Relaxed structures from a DFT study of the reaction SiH4 → SiH3* + H* (dissociative adsorption) on bare Ir(111)

They can include metastable forms and reference structures, such as a clean host or a free molecule. Learned potentials proposed many of the starting structures, and made any amorphous part.

A slab (H4Ir64Si), relaxed in r2SCAN+rVV10 with the first 32 atoms held:
69
Lattice="10.8437 0 0 -5.4218 9.3909 0 0 0 25" pbc="T T F"
Ir 0 1.565 6
Ir 2.711 1.565 6
Ir 5.422 1.565 6
Ir 8.133 1.565 6
Ir -1.355 3.913 6
Ir 1.355 3.913 6
Ir 4.066 3.913 6
Ir 6.777 3.913 6
Ir -2.711 6.261 6
Ir 0 6.261 6
Ir 2.711 6.261 6
Ir 5.422 6.261 6
Ir -4.066 8.608 6
Ir -1.355 8.608 6
Ir 1.355 8.608 6
Ir 4.066 8.608 6
Ir 1.355 0.783 8.213
Ir 4.066 0.783 8.213
Ir 6.777 0.783 8.213
Ir 9.488 0.783 8.213
Ir 0 3.13 8.213
Ir 2.711 3.13 8.213
Ir 5.422 3.13 8.213
Ir 8.133 3.13 8.213
Ir -1.356 5.478 8.213
Ir 1.355 5.478 8.213
Ir 4.066 5.478 8.213
Ir 6.777 5.478 8.213
Ir -2.711 7.826 8.213
Ir 0 7.826 8.213
Ir 2.711 7.826 8.213
Ir 5.422 7.826 8.213
Ir -0.004 0.009 10.385
Ir 2.713 0.007 10.396
Ir 6.772 2.35 10.385
Ir -1.351 2.361 10.391
Ir 1.351 2.353 10.388
Ir 4.057 2.355 10.391
Ir -2.701 4.701 10.393
Ir 0.01 4.699 10.418
Ir 2.696 4.695 10.4
Ir 5.409 4.694 10.389
Ir -4.064 7.045 10.386
Ir -1.352 7.037 10.396
Ir 1.337 7.031 10.41
Ir 4.049 7.039 10.391
Ir -0.004 9.389 10.386
Ir 2.702 9.389 10.387
Ir -0.017 1.54 12.56
Ir 2.711 1.536 12.585
Ir 5.438 1.565 12.564
Ir 8.131 1.57 12.562
Ir -1.394 3.899 12.582
Ir 4.106 3.928 12.586
Ir 6.772 3.915 12.562
Ir -2.741 6.267 12.56
Ir 2.738 6.293 12.567
Ir 5.422 6.269 12.563
Ir -4.074 8.608 12.563
Ir -1.368 8.634 12.559
Ir 1.368 8.637 12.563
Ir 4.069 8.611 12.563
Ir 1.351 3.898 12.682
Ir -0.02 6.321 12.774
H 2.652 3.134 13.654
H -0.258 6.828 14.274
Si 0.433 4.866 14.588
H -0.754 4.284 15.292
H 1.355 5.333 15.66

A slab (H4Ir64Si), relaxed in r2SCAN+rVV10 with the first 32 atoms held:
69
Lattice="10.8437 0 0 -5.4218 9.3909 0 0 0 25" pbc="T T F"
Ir 0 1.565 6
Ir 2.711 1.565 6
Ir 5.422 1.565 6
Ir 8.133 1.565 6
Ir -1.355 3.913 6
Ir 1.355 3.913 6
Ir 4.066 3.913 6
Ir 6.777 3.913 6
Ir -2.711 6.261 6
Ir 0 6.261 6
Ir 2.711 6.261 6
Ir 5.422 6.261 6
Ir -4.066 8.608 6
Ir -1.355 8.608 6
Ir 1.355 8.608 6
Ir 4.066 8.608 6
Ir 1.355 0.783 8.213
Ir 4.066 0.783 8.213
Ir 6.777 0.783 8.213
Ir 9.488 0.783 8.213
Ir 0 3.13 8.213
Ir 2.711 3.13 8.213
Ir 5.422 3.13 8.213
Ir 8.133 3.13 8.213
Ir -1.356 5.478 8.213
Ir 1.355 5.478 8.213
Ir 4.066 5.478 8.213
Ir 6.777 5.478 8.213
Ir -2.711 7.826 8.213
Ir 0 7.826 8.213
Ir 2.711 7.826 8.213
Ir 5.422 7.826 8.213
Ir 0 0.011 10.392
Ir 2.71 0.016 10.39
Ir 5.419 0.009 10.387
Ir 8.132 0.003 10.385
Ir -1.352 2.353 10.389
Ir 1.36 2.365 10.4
Ir 4.06 2.369 10.411
Ir 6.771 2.351 10.387
Ir 0.001 4.695 10.391
Ir 2.706 4.686 10.422
Ir 5.413 4.694 10.396
Ir 8.133 4.692 10.395
Ir -1.353 7.039 10.385
Ir 1.359 7.031 10.391
Ir 4.061 7.03 10.392
Ir 6.773 7.039 10.386
Ir -0.008 1.52 12.564
Ir 2.716 1.526 12.568
Ir 5.442 1.538 12.564
Ir 8.132 1.552 12.564
Ir -1.374 3.916 12.595
Ir 6.811 3.907 12.559
Ir -2.708 6.268 12.564
Ir -0.01 6.293 12.557
Ir 2.719 6.299 12.575
Ir 5.44 6.282 12.56
Ir -4.059 8.601 12.564
Ir -1.354 8.605 12.563
Ir 1.36 8.606 12.562
Ir 4.069 8.604 12.563
Ir 1.336 3.909 12.713
Ir 4.126 3.899 12.772
H 0.033 3.747 13.818
H 4.702 3.907 14.269
Si 2.658 4.04 14.624
H 2.7 5.29 15.438
H 2.642 2.91 15.592

A slab (H4Ir64Si), relaxed in r2SCAN+rVV10 with the first 32 atoms held:
69
Lattice="10.8437 0 0 -5.4218 9.3909 0 0 0 25" pbc="T T F"
Ir 0 1.565 6
Ir 2.711 1.565 6
Ir 5.422 1.565 6
Ir 8.133 1.565 6
Ir -1.356 3.913 6
Ir 1.356 3.913 6
Ir 4.066 3.913 6
Ir 6.777 3.913 6
Ir -2.711 6.261 6
Ir 0 6.261 6
Ir 2.711 6.261 6
Ir 5.422 6.261 6
Ir -4.066 8.608 6
Ir -1.356 8.608 6
Ir 1.356 8.608 6
Ir 4.066 8.608 6
Ir 1.356 0.783 8.214
Ir 4.066 0.783 8.214
Ir 6.777 0.783 8.214
Ir 9.488 0.783 8.214
Ir 0 3.13 8.214
Ir 2.711 3.13 8.214
Ir 5.422 3.13 8.214
Ir 8.133 3.13 8.214
Ir -1.356 5.478 8.214
Ir 1.356 5.478 8.214
Ir 4.066 5.478 8.214
Ir 6.777 5.478 8.214
Ir -2.711 7.826 8.214
Ir 0 7.826 8.214
Ir 2.711 7.826 8.214
Ir 5.422 7.826 8.214
Ir 2.708 0.008 10.386
Ir 10.835 0.005 10.399
Ir 6.774 2.35 10.383
Ir -1.354 2.355 10.387
Ir 1.356 2.356 10.392
Ir 4.054 2.361 10.391
Ir -2.707 4.695 10.388
Ir 0.019 4.693 10.411
Ir 2.703 4.7 10.419
Ir 5.405 4.7 10.391
Ir -1.345 7.037 10.391
Ir 1.367 7.029 10.412
Ir 4.06 7.039 10.392
Ir 6.769 7.043 10.385
Ir 0.003 9.387 10.389
Ir 2.706 9.386 10.386
Ir -0.014 1.545 12.56
Ir 2.725 1.542 12.56
Ir 5.42 1.569 12.561
Ir 8.123 1.57 12.564
Ir -1.393 3.913 12.563
Ir 4.096 3.896 12.572
Ir 6.774 3.912 12.562
Ir -2.713 6.266 12.564
Ir -0.034 6.28 12.57
Ir 5.449 6.261 12.56
Ir -4.06 8.605 12.564
Ir -1.362 8.608 12.564
Ir 1.337 8.64 12.563
Ir 4.076 8.631 12.559
Ir 1.314 3.868 12.765
Ir 2.729 6.319 12.764
H 1.009 3.275 14.223
H 3.081 6.872 14.228
Si 2.067 5.067 14.631
H 3.123 4.458 15.484
H 1.057 5.65 15.555
